Relaxed structures from a DFT study of one Ir atom on free-standing monolayer 1H-WS2 with O in place of one S of the upper face

They can include metastable forms and reference structures, such as a clean host or a free molecule. Learned potentials proposed many of the starting structures, and made any amorphous part.

A slab (IrOS53W27, net moment 3 μB), relaxed in r2SCAN+rVV10:
82
Lattice="14.2655 8.2362 0 -14.2655 8.2362 0 0 0 17" pbc="T T F"
S 0.005 16.448 6.295
S -1.602 2.749 6.372
S 1.601 2.742 6.383
S -6.35 5.495 6.433
S -3.179 5.496 6.416
S -0.002 5.504 6.401
S 3.172 5.49 6.421
S 6.339 5.489 6.433
S 9.509 5.491 6.437
S -11.1 8.235 6.429
S -7.938 8.242 6.444
S -4.763 8.243 6.439
S -1.588 8.248 6.434
S 1.582 8.245 6.434
S 4.756 8.239 6.435
S 7.925 8.241 6.432
S 11.091 8.243 6.399
S -9.506 10.976 6.434
S -6.338 10.984 6.445
S 6.326 10.987 6.443
S 9.496 10.983 6.42
S -3.164 10.991 6.452
S 0.009 10.988 6.461
S 3.159 10.996 6.458
S -1.561 13.737 6.473
S 1.533 13.743 6.525
S 4.735 13.73 6.452
W -1.537 0.912 7.904
W 1.532 0.909 7.92
W -0.003 3.653 7.94
W -6.343 3.663 7.995
W -3.168 3.655 7.968
W 3.161 3.653 7.979
W 6.337 3.662 8.001
W -11.106 6.423 8.029
W -7.929 6.411 8.002
W -4.757 6.404 7.992
W -1.588 6.401 7.979
W 1.582 6.4 7.981
W 4.751 6.402 7.993
W 7.922 6.411 7.996
W 11.089 6.43 7.997
W -0.003 9.147 8.011
W 3.172 9.145 8.003
W -9.532 9.154 8.006
W -6.349 9.153 8.007
W -3.175 9.151 8.004
W 6.343 9.152 8.001
W 9.523 9.156 7.986
W -4.755 11.902 8.011
W -1.569 11.884 8.025
W 4.75 11.9 8.018
W -0.036 14.748 8.022
W 1.579 11.883 8.053
O -0.015 0.114 9.001
S -4.742 2.748 9.545
S -1.56 2.71 9.505
S 1.547 2.712 9.516
S -3.164 5.475 9.543
S -0.004 5.466 9.528
S 3.158 5.478 9.548
S 11.168 8.267 9.53
S 4.737 2.751 9.558
S -9.494 5.505 9.576
S -6.337 5.491 9.559
S 6.335 5.494 9.56
S 9.502 5.507 9.562
S -7.943 8.241 9.569
S -4.761 8.229 9.563
S -1.591 8.218 9.56
S 1.585 8.217 9.56
S 4.759 8.227 9.561
S 7.941 8.243 9.558
S -11.182 8.265 9.556
S 3.186 10.948 9.586
S -6.347 10.984 9.569
S -3.178 10.973 9.576
S -0.006 10.965 9.597
S 6.347 10.981 9.568
S -1.649 13.716 9.596
S 1.784 13.623 9.757
Ir 0.058 14.471 10.706

A slab (IrOS53W27, net moment 3 μB), relaxed in r2SCAN+rVV10:
82
Lattice="14.2655 8.2362 0 -14.2655 8.2362 0 0 0 17" pbc="T T F"
S 0.004 0.003 6.284
S -1.598 2.731 6.421
S 1.598 2.744 6.402
S 4.763 2.751 6.438
S -0.004 5.499 6.432
S 3.17 5.492 6.443
S -11.091 8.249 6.402
S -7.924 8.236 6.443
S 1.566 13.724 6.421
S 4.76 13.72 6.432
S -6.336 5.487 6.454
S -3.173 5.48 6.456
S 6.342 5.494 6.464
S 9.519 5.496 6.496
S -4.75 8.237 6.465
S -1.593 8.242 6.462
S 1.583 8.243 6.454
S 4.758 8.242 6.464
S 7.934 8.236 6.478
S 11.099 8.22 6.477
S -6.337 10.982 6.464
S -3.166 10.99 6.479
S -0.013 10.988 6.465
S 3.159 10.986 6.456
S 6.34 10.973 6.462
S 9.508 10.968 6.465
S -1.597 13.739 6.477
W -1.489 0.882 7.948
W 1.539 0.889 7.924
W 0.019 14.743 7.948
W -3.161 3.642 8.016
W 0.005 3.648 7.972
W 3.164 3.648 7.994
W -6.342 3.661 8.022
W 6.332 3.657 8.021
W -11.103 6.417 7.972
W -7.932 6.406 8.005
W -4.754 6.4 8.022
W -1.584 6.398 8.013
W 1.581 6.401 8.005
W 4.744 6.403 8.019
W 7.912 6.406 8.046
W 11.095 6.406 8.032
W -6.349 9.145 8.019
W 9.515 9.147 8.042
W -9.525 9.153 7.994
W -3.171 9.154 8.037
W -0.001 9.151 8.022
W 3.165 9.157 8.022
W 6.341 9.151 8.036
W -4.762 11.886 8.046
W -1.586 11.905 8.042
W 1.573 11.914 8.016
W 4.748 11.902 8.013
O 0.034 0.021 9.034
S -1.534 2.699 9.544
S 1.561 2.689 9.53
S -11.157 8.245 9.53
S 1.57 13.795 9.544
S 4.734 2.734 9.567
S -4.752 2.754 9.587
S -9.532 5.507 9.56
S -6.35 5.495 9.579
S -3.161 5.474 9.579
S 0.003 5.464 9.56
S 3.154 5.471 9.57
S 6.311 5.484 9.591
S -7.951 8.233 9.57
S -4.762 8.229 9.588
S -1.582 8.225 9.586
S 1.583 8.227 9.579
S 4.745 8.235 9.587
S 7.932 8.237 9.607
S 11.197 8.36 9.644
S -6.361 10.961 9.591
S -3.167 10.988 9.607
S 0.009 10.981 9.587
S 3.16 10.998 9.579
S 6.331 10.991 9.586
S -1.425 13.754 9.646
S 9.39 5.422 9.68
Ir 11.091 6.402 10.716

A slab (IrOS53W27, net moment 1 μB), relaxed in r2SCAN+rVV10:
82
Lattice="14.2655 8.2362 0 -14.2655 8.2362 0 0 0 17" pbc="T T F"
S -0.001 16.443 6.285
S -11.103 8.231 6.422
S 11.101 8.231 6.422
S -0.001 10.949 6.439
S -3.172 10.957 6.444
S 3.17 10.957 6.444
S -4.765 13.703 6.432
S -1.578 13.693 6.403
S 1.576 13.693 6.403
S 4.763 13.703 6.432
S -1.571 2.726 6.477
S 1.568 2.726 6.477
S -6.334 5.471 6.463
S -3.166 5.46 6.479
S -0.001 5.457 6.496
S 3.164 5.46 6.479
S 6.331 5.471 6.463
S -7.935 8.22 6.457
S -4.759 8.207 6.465
S -1.587 8.21 6.464
S 1.585 8.21 6.464
S 4.757 8.207 6.465
S 7.933 8.22 6.457
S -9.523 10.967 6.465
S -6.348 10.956 6.455
S 6.345 10.956 6.455
S 9.521 10.967 6.465
W -12.759 9.061 7.949
W 12.757 9.061 7.949
W -0.001 14.672 7.925
W -3.164 3.635 8.042
W -0.001 3.637 8.031
W 3.162 3.635 8.042
W -7.934 6.386 8.013
W -4.755 6.382 8.037
W -1.592 6.394 8.047
W 1.59 6.394 8.047
W 4.752 6.382 8.037
W 7.932 6.386 8.013
W -9.532 9.13 8.016
W -6.348 9.13 8.022
W -3.174 9.139 8.02
W -0.001 9.137 8.022
W 3.171 9.139 8.02
W 6.346 9.13 8.022
W 9.53 9.13 8.016
W -7.926 11.875 8.023
W -4.753 11.88 8.006
W -1.578 11.886 7.994
W 1.576 11.886 7.994
W 4.751 11.88 8.006
W 7.924 11.875 8.023
W -3.158 14.62 7.973
W 3.155 14.62 7.973
O -0.001 16.41 9.035
S -11.163 8.192 9.545
S 11.16 8.192 9.545
S -1.548 13.753 9.531
S 1.546 13.753 9.531
S -1.643 2.571 9.645
S 1.64 2.571 9.645
S -6.354 5.47 9.586
S -3.168 5.461 9.608
S 3.165 5.461 9.608
S 6.352 5.47 9.586
S -7.946 8.214 9.58
S -4.76 8.222 9.588
S -1.595 8.241 9.592
S 1.592 8.241 9.592
S 4.758 8.222 9.588
S 7.944 8.214 9.58
S -9.507 10.951 9.588
S -6.334 10.964 9.58
S -3.162 10.982 9.57
S -0.001 10.982 9.568
S 3.16 10.982 9.57
S 6.332 10.964 9.58
S 9.504 10.951 9.588
S -4.731 13.714 9.56
S 4.729 13.714 9.56
S -0.001 5.606 9.681
Ir -0.001 3.643 10.715

A slab (IrOS53W27, net moment 3 μB), relaxed in r2SCAN+rVV10:
82
Lattice="14.2655 8.2362 0 -14.2655 8.2362 0 0 0 17" pbc="T T F"
Ir -0.016 14.566 6.306
S 0.017 0.134 7.23
S -1.723 13.66 7.413
S 1.713 13.68 7.403
S -1.607 2.747 7.505
S 1.612 2.749 7.508
S -4.766 2.754 7.548
S -9.48 5.494 7.535
S 0 5.495 7.537
S 9.473 5.485 7.535
S -11.07 8.262 7.489
S 11.076 8.25 7.487
S -3.189 10.961 7.545
S -0.006 10.972 7.517
S 3.179 10.966 7.542
S 4.767 2.757 7.553
S -6.334 5.493 7.566
S -3.175 5.489 7.556
S 3.174 5.49 7.558
S 6.332 5.493 7.568
S -7.917 8.241 7.56
S -4.759 8.231 7.57
S -1.593 8.23 7.554
S 1.589 8.231 7.553
S 4.756 8.233 7.567
S 7.917 8.239 7.556
S -6.347 10.978 7.565
S 6.343 10.98 7.56
W -12.716 9.105 9.005
W 12.729 9.1 8.995
W -0.011 14.703 8.968
W -3.165 3.645 9.105
W 0.001 3.637 9.069
W 3.166 3.648 9.109
W -6.34 3.661 9.125
W 6.339 3.662 9.13
W -11.09 6.441 9.06
W -7.925 6.41 9.122
W -4.751 6.4 9.132
W -1.583 6.396 9.114
W 1.581 6.397 9.114
W 4.749 6.404 9.132
W 7.923 6.409 9.122
W 11.085 6.423 9.056
W -9.521 9.158 9.103
W -6.343 9.152 9.133
W -3.171 9.15 9.125
W -0.002 9.154 9.103
W 3.167 9.154 9.121
W 6.341 9.153 9.128
W 9.524 9.154 9.097
W -4.756 11.9 9.113
W -1.585 11.901 9.073
W 1.571 11.908 9.068
W 4.749 11.904 9.107
O 0.003 16.441 10.04
S -1.548 2.662 10.62
S 1.549 2.668 10.625
S -11.169 8.244 10.629
S 11.176 8.24 10.619
S 0 11.008 10.646
S -1.53 13.802 10.58
S 1.522 13.81 10.574
S 4.741 2.738 10.681
S -9.542 5.508 10.661
S -6.344 5.49 10.692
S -3.156 5.468 10.682
S -0.001 5.452 10.662
S 3.155 5.473 10.684
S 6.341 5.494 10.694
S 9.536 5.507 10.664
S -7.947 8.241 10.686
S -4.752 8.235 10.694
S -1.576 8.233 10.677
S 1.575 8.236 10.676
S 4.75 8.241 10.691
S 7.948 8.243 10.681
S -6.334 10.988 10.691
S -3.153 11.003 10.67
S 3.145 11.01 10.663
S 6.33 10.99 10.684
S 9.525 10.97 10.675

A slab (IrOS53W27, net moment 1 μB), relaxed in r2SCAN+rVV10:
82
Lattice="14.2655 8.2362 0 -14.2655 8.2362 0 0 0 17" pbc="T T F"
Ir -0.002 1.84 6.148
S -0.001 0.01 7.505
S -4.759 2.749 7.701
S -1.533 2.724 7.665
S 1.531 2.724 7.665
S 4.756 2.749 7.701
S -6.343 5.495 7.712
S -3.17 5.494 7.715
S -0.001 5.495 7.717
S 3.168 5.494 7.714
S 6.341 5.495 7.711
S -7.934 8.241 7.708
S -4.757 8.238 7.719
S -1.586 8.234 7.725
S 1.584 8.234 7.725
S 4.754 8.238 7.719
S 7.932 8.241 7.708
S -11.112 8.254 7.673
S 11.109 8.254 7.673
S -6.338 10.981 7.712
S -3.165 10.979 7.715
S -0.001 10.971 7.717
S 3.163 10.979 7.715
S 6.336 10.981 7.712
S -4.752 13.726 7.697
S -1.569 13.713 7.682
S 1.567 13.713 7.682
S 4.75 13.726 7.697
W -12.746 9.104 9.208
W 12.744 9.104 9.208
W -3.15 14.652 9.241
W -0.001 14.682 9.212
W 3.148 14.652 9.241
W -6.343 3.661 9.271
W -3.173 3.653 9.261
W -0.001 3.661 9.28
W 3.171 3.653 9.261
W 6.34 3.661 9.27
W -7.938 6.409 9.269
W -4.758 6.405 9.279
W -1.585 6.399 9.285
W 1.582 6.399 9.284
W 4.755 6.405 9.279
W 7.935 6.41 9.268
W -0.001 9.15 9.288
W -9.535 9.155 9.26
W -6.349 9.153 9.276
W -3.172 9.154 9.285
W 3.17 9.154 9.284
W 6.346 9.153 9.276
W 9.532 9.155 9.26
W -4.75 11.902 9.272
W -1.579 11.904 9.273
W 1.577 11.903 9.273
W 4.748 11.902 9.272
O -0.001 16.448 10.268
S -4.746 2.744 10.828
S -1.569 2.684 10.805
S 1.567 2.684 10.804
S 4.744 2.744 10.828
S -9.537 5.506 10.822
S -6.351 5.492 10.835
S -3.173 5.471 10.839
S 3.171 5.471 10.839
S 6.349 5.492 10.834
S 9.535 5.506 10.822
S -11.165 8.238 10.803
S -7.951 8.24 10.831
S -4.764 8.237 10.843
S -1.589 8.233 10.849
S 1.587 8.233 10.849
S 4.761 8.237 10.843
S 7.949 8.24 10.831
S 11.163 8.238 10.803
S -6.34 10.987 10.836
S -3.166 10.995 10.841
S -0.001 10.992 10.843
S 3.164 10.995 10.841
S 6.338 10.987 10.836
S -1.553 13.774 10.811
S 1.551 13.774 10.811
S -0.001 5.481 10.852

A slab (IrOS53W27, net moment 3 μB), relaxed in r2SCAN+rVV10:
82
Lattice="14.2655 8.2362 0 -14.2655 8.2362 0 0 0 17" pbc="T T F"
S -0.001 0.164 6.548
S -1.617 2.791 6.746
S 1.615 2.791 6.746
S -6.33 5.488 6.813
S -3.161 5.522 6.811
S -0.001 5.545 6.807
S 3.159 5.522 6.811
S 6.327 5.488 6.813
S -11.081 8.193 6.834
S -7.93 8.239 6.825
S 7.927 8.239 6.825
S 11.079 8.193 6.834
S -9.511 10.979 6.803
S -6.333 10.98 6.847
S 6.331 10.98 6.847
S 9.509 10.979 6.803
S -4.745 8.252 6.855
S -1.563 8.296 6.91
S 1.56 8.296 6.91
S 4.743 8.252 6.855
S -4.753 13.711 6.894
S 4.751 13.711 6.894
S -3.144 10.998 6.963
S 3.142 10.998 6.963
S -1.609 13.694 7.054
S 1.607 13.694 7.054
S -0.001 11.081 7.162
W -1.547 0.955 8.271
W 1.545 0.955 8.271
W -0.001 3.675 8.317
W -0.001 14.957 8.303
W -6.321 3.656 8.382
W -3.167 3.672 8.354
W 3.165 3.672 8.354
W 6.319 3.656 8.382
W -7.888 6.408 8.392
W -4.75 6.397 8.386
W -1.587 6.41 8.404
W 1.585 6.41 8.404
W 4.748 6.397 8.386
W 7.886 6.408 8.392
W -6.36 9.146 8.404
W 6.358 9.146 8.405
W -9.528 9.161 8.382
W 9.526 9.161 8.382
W -11.029 6.41 8.511
W 11.027 6.41 8.511
W -3.195 9.133 8.471
W -0.001 9.138 8.54
W 3.193 9.133 8.471
W -4.799 11.87 8.468
W 4.797 11.87 8.468
W -1.737 11.854 8.719
W 1.735 11.854 8.719
O -0.001 0.191 9.349
S -1.556 2.732 9.884
S 1.553 2.732 9.884
S -4.727 2.753 9.936
S 4.725 2.753 9.936
S -3.168 5.469 9.946
S -0.001 5.455 9.936
S 3.165 5.469 9.947
S -11.165 8.31 9.943
S 11.162 8.31 9.943
S -9.366 5.494 10.002
S -6.31 5.478 9.95
S 6.308 5.478 9.951
S 9.364 5.494 10.002
S -7.95 8.242 9.956
S -4.804 8.19 9.98
S -1.614 8.178 10.035
S 1.612 8.178 10.035
S 4.802 8.19 9.981
S 7.948 8.242 9.956
S -6.415 10.961 9.983
S 6.413 10.961 9.983
S -3.343 10.858 10.124
S 3.341 10.858 10.124
Ir -0.001 13.565 10.06
S -0.001 10.883 10.204
S -2.189 13.566 10.452
S 2.187 13.566 10.452

A slab (IrOS53W27, net moment 3 μB), relaxed in r2SCAN+rVV10:
82
Lattice="14.2655 8.2362 0 -14.2655 8.2362 0 0 0 17" pbc="T T F"
S 0.082 0.343 6.767
S 1.621 3.143 6.811
S -1.61 2.866 6.946
S 4.732 2.754 6.996
S -6.345 5.421 7.031
S -3.213 5.497 7.012
S 6.341 5.48 7.028
S 3.212 5.623 7
S -0.037 5.651 6.977
S -11.204 8.215 7.015
S -8.003 8.187 7.022
S -4.863 8.155 7.027
S -1.656 8.236 7.03
S 4.811 8.241 7.038
S 7.987 8.198 7.042
S 11.194 8.175 7.027
S 1.593 8.272 7.033
S -3.364 10.808 6.993
S -6.429 10.918 7.028
S 3.217 10.908 7.026
S 6.384 10.914 7.045
S 9.529 10.929 7.028
S -1.801 13.458 7.003
S -4.812 13.648 7.036
S 1.642 13.607 7.007
S 4.857 13.6 6.958
S -0.053 10.889 7.07
W 1.549 1.482 8.41
W -1.475 1.054 8.478
W -0.003 3.833 8.507
W 3.179 3.797 8.542
W 1.109 15.563 8.461
W 6.288 3.642 8.586
W -3.168 3.673 8.569
W -7.933 6.337 8.594
W -4.799 6.35 8.599
W -1.64 6.432 8.58
W 4.787 6.434 8.599
W 7.924 6.366 8.602
W 1.586 6.464 8.577
W -6.435 9.087 8.596
W -3.3 9.055 8.605
W -0.038 9.101 8.606
W 3.214 9.125 8.613
W 6.402 9.108 8.614
W 9.599 9.099 8.588
W -9.591 9.153 8.554
W -1.854 11.635 8.607
W -4.854 11.796 8.602
W 1.666 11.755 8.617
W 4.798 11.826 8.611
W 7.952 11.837 8.604
Ir -0.206 13.643 8.608
W -3.209 14.532 8.586
W 3.388 14.453 8.573
O 0.137 0.454 9.57
S -11.319 8.242 10.002
S 4.685 2.739 10.124
S -1.534 2.803 10.096
S -0.029 5.578 10.132
S -8.043 8.201 10.142
S 11.296 8.194 10.079
S 9.566 10.928 10.149
S 1.566 3.009 10.157
S -6.348 5.428 10.17
S -3.191 5.471 10.156
S 6.334 5.465 10.165
S 3.186 5.568 10.15
S -4.87 8.151 10.176
S -1.653 8.209 10.167
S 1.586 8.238 10.167
S 4.808 8.224 10.183
S 8.011 8.197 10.165
S -3.368 10.808 10.219
S -6.445 10.919 10.164
S -0.058 10.884 10.155
S 3.218 10.908 10.206
S 6.391 10.92 10.179
S -1.809 13.473 10.199
S 4.835 13.633 10.233
S -4.8 13.656 10.158
S 1.632 13.656 10.163

A slab (IrOS53W27, net moment 3 μB), relaxed in r2SCAN+rVV10:
82
Lattice="14.2655 8.2362 0 -14.2655 8.2362 0 0 0 17" pbc="T T F"
Ir -0.001 3.605 6.339
S -0.001 0.002 7.303
S -1.748 2.693 7.371
S 1.746 2.693 7.37
S -0.001 5.597 7.394
S -6.353 5.493 7.53
S -3.198 5.494 7.497
S 3.196 5.494 7.496
S 6.351 5.493 7.53
S -11.075 8.23 7.468
S -7.922 8.238 7.525
S -4.763 8.243 7.533
S -1.601 8.244 7.517
S 1.599 8.244 7.517
S 4.76 8.243 7.533
S 7.92 8.239 7.525
S 11.073 8.23 7.468
S -9.475 10.988 7.513
S -6.333 10.982 7.534
S -3.17 10.984 7.524
S -0.001 10.976 7.511
S 3.168 10.984 7.524
S 6.331 10.982 7.534
S 9.473 10.988 7.513
S -4.762 13.721 7.513
S -1.578 13.717 7.474
S 1.576 13.717 7.474
S 4.76 13.721 7.513
W -0.001 3.619 9.006
W 11.111 6.413 9.044
W -12.736 9.115 8.953
W 12.733 9.115 8.953
W 3.153 14.649 9.044
W -0.001 14.721 8.974
W -3.188 3.663 9.054
W 3.185 3.663 9.054
W -7.937 6.411 9.089
W -4.762 6.405 9.086
W -1.61 6.386 9.056
W 1.609 6.386 9.056
W 4.76 6.405 9.086
W 7.935 6.411 9.089
W -0.001 9.146 9.074
W -9.524 9.154 9.068
W -6.345 9.154 9.098
W -3.171 9.157 9.091
W 3.168 9.157 9.091
W 6.343 9.154 9.098
W 9.522 9.154 9.068
W -7.916 11.899 9.095
W -4.746 11.903 9.091
W -1.574 11.911 9.07
W 1.572 11.911 9.07
W 4.744 11.903 9.091
W 7.913 11.899 9.095
O -0.001 0.016 10.039
S -4.744 2.74 10.64
S -1.544 2.689 10.553
S 1.542 2.69 10.553
S 4.741 2.74 10.64
S -0.001 5.427 10.571
S -9.544 5.509 10.639
S -3.163 5.475 10.636
S 3.162 5.476 10.636
S 9.542 5.509 10.639
S -1.58 8.215 10.635
S 1.578 8.215 10.635
S -11.179 8.251 10.589
S 11.177 8.251 10.59
S -3.151 10.998 10.649
S -0.001 10.988 10.635
S 3.149 10.998 10.649
S -1.536 13.795 10.596
S 1.534 13.795 10.595
S -6.349 5.496 10.656
S 6.347 5.497 10.656
S -7.952 8.242 10.651
S -4.754 8.235 10.656
S 4.752 8.235 10.656
S 7.949 8.242 10.651
S -6.332 10.987 10.661
S 6.33 10.987 10.661

A slab (IrOS53W27, net moment 3 μB), relaxed in r2SCAN+rVV10:
82
Lattice="14.2655 8.2362 0 -14.2655 8.2362 0 0 0 17" pbc="T T F"
S 10.88 8.123 6.627
S -4.75 2.786 6.84
S -9.498 5.487 6.833
S -6.333 5.502 6.836
S 6.292 5.466 6.85
S 4.712 8.208 6.845
S 7.84 8.216 6.799
S -6.362 10.974 6.846
S -3.16 10.989 6.85
S 3.164 10.968 6.834
S 6.328 10.976 6.818
S -4.799 13.677 6.811
S 4.715 2.745 6.907
S -3.158 5.512 6.902
S 3.133 5.452 6.923
S -14.234 8.238 6.902
S -11.07 8.243 6.874
S -7.922 8.242 6.856
S -1.58 8.233 6.884
S 1.567 8.219 6.886
S -4.744 8.252 6.85
S -0.006 10.98 6.86
S -1.533 13.735 6.852
S 1.593 13.722 6.859
S -1.572 2.847 6.965
S 0.004 5.467 6.973
S 1.531 2.709 7.09
W 12.423 9.062 8.164
W 11.053 6.391 8.345
W 9.435 9.134 8.338
W -11.055 6.391 8.423
W -7.914 6.399 8.405
W -4.768 6.433 8.42
W 4.738 6.399 8.438
W 7.893 6.391 8.378
W 6.304 9.143 8.385
W -6.333 9.156 8.414
W -3.169 9.172 8.426
W -0.005 9.168 8.442
W 3.164 9.154 8.418
W -7.93 11.888 8.431
W -4.768 11.886 8.4
W -1.583 11.921 8.418
W 1.599 11.883 8.411
W 4.757 11.886 8.391
W 7.908 11.896 8.388
W 0.07 14.645 8.447
W -3.205 3.707 8.485
W 3.181 3.655 8.525
W -1.585 6.441 8.488
W 1.585 6.426 8.493
W -9.484 9.133 8.453
W -12.546 9.014 8.579
W -0.025 3.771 8.68
O 0.538 16.127 9.827
Ir -0.534 1.299 9.932
S 9.494 5.489 9.938
S 7.889 8.226 9.934
S 10.992 8.205 9.871
S -6.348 5.479 9.968
S 6.346 5.492 9.981
S -3.228 5.566 10.02
S -7.883 8.216 9.987
S 4.75 8.244 9.979
S -4.758 8.26 9.984
S -1.599 8.291 10.018
S 1.593 8.287 10.014
S 9.454 10.949 9.953
S -9.464 10.967 10.033
S -6.333 10.981 9.981
S -3.173 11.012 9.979
S -0.002 11.01 9.986
S 3.186 10.981 9.972
S 6.332 10.971 9.952
S 1.632 13.678 9.986
S 4.786 13.694 9.97
S -1.586 13.79 9.955
S 3.191 5.513 10.053
S 0.017 5.644 10.124
S -10.953 8.153 10.078
S 1.665 2.733 10.162
S -1.691 3.193 10.373

A slab (IrOS53W27, net moment 3 μB), relaxed in r2SCAN+rVV10:
82
Lattice="14.2655 8.2362 0 -14.2655 8.2362 0 0 0 17" pbc="T T F"
S 11.086 7.58 6.248
S -4.719 2.755 7.406
S 9.405 5.429 7.422
S -14.111 8.175 7.353
S -1.447 13.628 7.376
S 1.63 2.76 7.544
S 4.772 2.757 7.539
S -1.602 2.892 7.502
S -9.459 5.468 7.518
S -6.321 5.493 7.547
S 6.302 5.495 7.548
S -3.164 5.561 7.544
S -10.968 8.224 7.455
S -7.878 8.241 7.531
S -4.738 8.247 7.546
S 0.04 10.946 7.526
S -6.349 10.97 7.521
S -3.163 10.964 7.504
S 3.19 10.956 7.55
S 1.673 13.676 7.457
S 0.03 5.532 7.562
S 3.173 5.494 7.578
S -1.565 8.239 7.565
S 1.595 8.236 7.579
S 4.721 8.229 7.581
S 7.818 8.266 7.551
S 6.32 10.96 7.568
W 11.259 9.197 7.691
W -3.126 14.604 8.765
Ir -0.888 1.167 9.048
W -11.045 6.405 9.05
W -12.552 9.039 9.007
W -4.754 11.905 9.049
W -1.56 11.912 9.035
W 0.086 14.607 8.958
W 3.196 3.649 9.119
W -3.251 3.747 9.096
W 0.015 3.732 9.131
W -7.907 6.414 9.095
W -4.745 6.428 9.118
W -1.568 6.415 9.134
W 1.596 6.415 9.149
W 4.743 6.404 9.144
W 7.915 6.423 9.064
W -9.464 9.15 9.089
W -6.317 9.164 9.105
W -3.158 9.169 9.106
W 0.01 9.16 9.126
W 3.161 9.154 9.147
W -7.913 11.893 9.101
W 1.614 11.903 9.085
W 4.755 11.9 9.112
W 7.921 11.894 9.109
W 6.277 9.142 9.16
W 9.249 9.268 9.166
S 11.294 8.377 10.014
O -14.01 8.126 10.115
S 9.634 5.58 10.501
S -1.579 13.847 10.475
S 1.6 2.663 10.639
S -11.048 8.207 10.644
S -3.152 11.04 10.625
S -0.004 11.031 10.646
S 1.595 13.767 10.611
S -4.786 2.814 10.716
S -1.582 2.784 10.655
S -9.501 5.506 10.653
S -6.349 5.494 10.667
S -3.17 5.522 10.699
S 0.02 5.508 10.719
S 3.176 5.464 10.706
S 6.375 5.482 10.66
S -7.896 8.241 10.666
S 4.715 8.223 10.729
S -4.74 8.262 10.678
S -1.584 8.261 10.686
S 1.576 8.253 10.711
S -9.482 10.969 10.671
S -6.303 11.011 10.655
S 3.163 11.009 10.686
S 6.327 11.007 10.689
S 7.856 8.167 10.752

A slab (IrOS53W27, net moment 3 μB), relaxed in r2SCAN+rVV10:
82
Lattice="14.2655 8.2362 0 -14.2655 8.2362 0 0 0 17" pbc="T T F"
S -13.936 8.18 6.764
S 1.711 2.768 6.947
S -1.513 2.871 6.949
S -3.122 5.641 6.93
S 7.6 8.078 6.909
S 10.714 8.101 6.91
S -10.819 8.154 6.859
S 1.665 13.701 6.935
S -9.397 5.429 6.965
S -6.255 5.438 7.004
S 6.24 5.402 6.995
S 3.15 5.493 6.994
S 0.04 5.595 6.962
S -7.793 8.184 6.978
S 4.634 8.209 7.002
S -4.696 8.267 7.009
S -1.558 8.316 7.008
S 1.558 8.288 7
S -9.457 10.937 6.973
S -6.325 10.947 6.998
S 6.357 10.939 7.006
S -3.144 11.033 7.011
S -0.001 11.048 6.998
S 3.182 10.985 6.992
S -4.869 13.659 6.993
S -1.575 13.836 6.991
S 9.59 10.883 7.071
Ir -0.594 1.229 8.39
W -12.34 9.024 8.416
W 3.224 3.637 8.535
W 0.091 3.8 8.519
W -10.974 6.379 8.495
W 10.961 6.364 8.541
W -9.384 9.087 8.528
W 11.342 9.681 8.522
W 1.614 11.932 8.546
W 0.142 14.726 8.453
W -3.098 3.959 8.559
W 7.766 6.315 8.571
W -7.836 6.363 8.551
W -4.696 6.437 8.574
W 4.692 6.373 8.574
W -1.545 6.483 8.568
W 1.583 6.455 8.565
W 9.029 8.857 8.563
W -6.283 9.137 8.571
W 6.196 9.093 8.577
W -3.134 9.206 8.579
W 0.006 9.225 8.573
W 3.118 9.172 8.575
W -7.931 11.831 8.564
W 7.957 11.845 8.568
W -4.776 11.877 8.572
W 4.787 11.87 8.555
W -1.564 11.997 8.557
O -13.833 8.172 9.55
S 1.663 2.669 10.035
S 9.596 10.879 10.049
S -1.522 13.918 10.047
S -1.478 2.775 10.09
S -6.274 5.443 10.126
S 6.24 5.393 10.148
S 9.421 5.44 10.131
S -9.445 5.463 10.102
S 0.041 5.544 10.142
S 3.137 5.455 10.126
S -10.933 8.164 10.102
S -7.838 8.184 10.127
S -4.704 8.265 10.145
S -1.553 8.309 10.143
S 1.556 8.28 10.146
S -9.49 10.912 10.113
S -6.334 10.949 10.143
S 3.172 11.015 10.129
S 6.347 10.955 10.13
S -3.132 11.052 10.132
S 0.009 11.077 10.123
S 1.641 13.794 10.066
S -3.115 5.623 10.209
S 7.617 8.08 10.236
S 10.767 8.118 10.16
S 4.632 8.207 10.152
